Relaxed crystal structures

MgNi6Si4 (R-3m), relaxed in r2SCAN:
{"group": "R-3m", "cell": {"a": 4.862, "c": 18.813}, "sites": [["Mg", "3a", 0, 0, 0], ["Ni", "18h", 0.4985, 0.5015, 0.0993], ["Si", "6c", 0, 0, 0.1369], ["Si", "6c", 0, 0, 0.3318]]}

BaNi3Si2 (P63/mmc), relaxed in PBEsol:
{"group": "P6_3/mmc", "cell": {"a": 3.932, "c": 14.701}, "sites": [["Ba", "2b", 0, 0, 0.25], ["Ni", "2a", 0, 0, 0], ["Ni", "4f", "1/3", "2/3", 0.0762], ["Si", "4f", "1/3", "2/3", 0.5804]]}
